Relaxed surfaces of HgZn2Te3 (Imm2)

Miller indices refer to the conventional cell with roughly a = 13.2 Å, b = 4.4 Å, c = 6.2 Å. A slab's termination, or an adsorbate's site, needn't be the most stable one. Unless it was free, the lattice is the bulk crystal's, which may come from another functional.

A (100) slab (2 Hg, 6 Te and 4 Zn atoms), relaxed in r2SCAN+rVV10 with the first 4 atoms held:
12
Lattice="4.386 0 0 0 6.2473 0 0 0 25.2176" pbc="T T F"
Te 2.193 1.75 11.496
Hg 0 6.234 11.496
Zn 2.193 3.146 13.722
Te 0 4.622 13.806
Te 2.193 1.613 7.024
Zn 0 0.422 7.716
Zn 2.193 3.075 9.199
Te 0 4.575 9.218
Te 2.193 1.442 15.737
Zn 0 6.192 15.973
Hg 2.193 3.564 17.486
Te 0 5.013 18.306

A (010) slab (5 Hg, 15 Te and 10 Zn atoms), relaxed in r2SCAN+rVV10:
30
Lattice="6.2473 0 0 0 13.1831 0 0 0 23.0321" pbc="T T F"
Te 4.858 6.592 6.795
Te 4.577 2.346 6.982
Te 4.577 10.838 6.982
Hg 5.875 0 7.648
Zn 5.929 4.42 7.685
Zn 5.929 8.763 7.685
Hg 3.319 6.592 9.143
Te 1.869 0 9.292
Zn 3.286 2.235 9.261
Zn 3.286 10.948 9.261
Te 1.631 4.313 9.363
Te 1.631 8.87 9.363
Hg 0.125 0 11.516
Te 4.716 2.31 11.516
Zn 0.115 4.395 11.516
Te 4.911 6.592 11.516
Zn 0.115 8.788 11.516
Te 4.716 10.873 11.516
Te 1.869 0 13.74
Te 1.631 4.313 13.669
Te 1.631 8.87 13.669
Zn 3.286 2.235 13.771
Zn 3.286 10.948 13.771
Hg 3.319 6.592 13.889
Zn 5.929 4.42 15.347
Zn 5.929 8.763 15.347
Hg 5.875 0 15.384
Te 4.577 2.346 16.05
Te 4.577 10.838 16.05
Te 4.858 6.592 16.237

A (100) slab (2 Hg, 6 Te and 4 Zn atoms), relaxed in r2SCAN+rVV10:
12
Lattice="4.386 0 0 0 6.2473 0 0 0 25.472" pbc="T T F"
Te 0 4.637 6.902
Zn 2.193 3.52 7.738
Hg 0 6.1 9.281
Te 2.193 1.638 9.5
Zn 2.193 3.066 11.729
Te 0 4.556 11.688
Zn 0 6.189 13.743
Te 2.193 1.433 13.784
Te 0 4.761 15.972
Hg 2.193 2.977 16.191
Zn 0 0.396 17.734
Te 2.193 1.513 18.57

A (312) slab (5 Hg, 15 Te and 10 Zn atoms), relaxed in r2SCAN+rVV10 with the first 6 atoms held:
30
Lattice="7.6168 0 0 0.0364 10.7693 0 0 0 23.3015" pbc="T T F"
Te 7.55 8.063 11.534
Hg 2.535 3.546 11.626
Te 5.195 4.472 11.647
Zn 7.597 10.705 11.637
Zn 5.095 7.115 11.665
Te 2.443 0.737 11.768
Te 2.507 0.885 6.946
Te 5.147 4.149 7.1
Te 0.257 8.073 7.072
Hg 5.523 6.803 7.747
Zn 2.819 3.3 7.806
Zn 0.383 10.544 7.809
Hg 3.724 10.751 9.316
Zn 6.3 3.556 9.385
Te 1.161 4.523 9.353
Zn 1.224 7.187 9.35
Te 6.385 0.907 9.492
Te 3.74 7.934 9.56
Te 6.23 0.884 13.709
Te 3.873 8.054 13.824
Zn 6.278 3.525 13.902
Te 1.163 4.377 13.946
Zn 3.808 10.711 13.944
Hg 1.139 7.226 13.984
Zn 2.905 3.237 15.453
Zn 5.404 6.836 15.502
Hg 0.347 10.479 15.564
Te 5.139 4.339 16.12
Te 2.772 0.779 16.221
Te 7.564 7.886 16.441

A (310) slab (10 Hg, 30 Te and 20 Zn atoms), relaxed in r2SCAN+rVV10:
60
Lattice="6.2473 0 0 0 18.6261 0 0 0 29.8218" pbc="T T F"
Hg 0.073 15.602 8.349
Te 4.648 4.979 8.531
Te 1.988 13.817 8.499
Te 1.632 1.292 8.57
Zn 6.239 3.115 8.551
Zn 6.234 9.255 8.597
Te 4.45 10.924 8.57
Te 1.752 7.57 8.733
Te 4.407 17.363 8.717
Hg 3.113 3.179 10.167
Hg 0.062 12.458 10.166
Zn 3.142 15.532 10.218
Zn 6.23 18.616 10.243
Zn 0.011 6.226 10.276
Zn 3.158 9.274 10.252
Te 1.476 16.973 11.714
Te 4.851 1.621 11.787
Te 4.657 7.711 11.776
Te 1.734 10.861 11.803
Te 4.646 14.058 11.843
Te 1.481 4.729 11.895
Hg 3.091 0.019 13.302
Zn 3.135 6.21 13.33
Zn 3.166 12.448 13.338
Zn 0.012 15.504 13.34
Zn 0.01 3.141 13.404
Hg 6.244 9.352 13.424
Te 4.613 4.617 14.84
Te 1.496 13.881 14.808
Te 1.745 7.762 14.942
Te 4.868 17.114 14.879
Te 1.49 1.633 14.981
Te 4.62 10.995 15.014
Zn 3.134 3.109 16.417
Hg 3.12 15.525 16.397
Zn 0.011 0.04 16.492
Hg 6.215 6.231 16.52
Zn 3.136 9.372 16.482
Zn 0.043 12.428 16.483
Te 4.605 1.521 17.927
Te 1.728 4.629 18.035
Te 1.522 10.818 17.979
Te 4.858 14.015 18.019
Te 1.534 17.165 18.046
Te 4.6 7.903 18.108
Zn 3.135 0.024 19.546
Zn 3.106 6.26 19.579
Zn 0.018 9.344 19.603
Zn 0.034 15.602 19.57
Hg 6.237 3.071 19.655
Hg 3.185 12.418 19.656
Te 1.283 7.513 21.104
Te 4.876 17.306 21.089
Zn 3.11 15.621 21.225
Te 1.525 1.271 21.291
Zn 3.116 3.135 21.271
Te 4.755 4.958 21.252
Te 5.112 11.059 21.323
Te 1.326 13.953 21.252
Hg 3.196 9.274 21.472
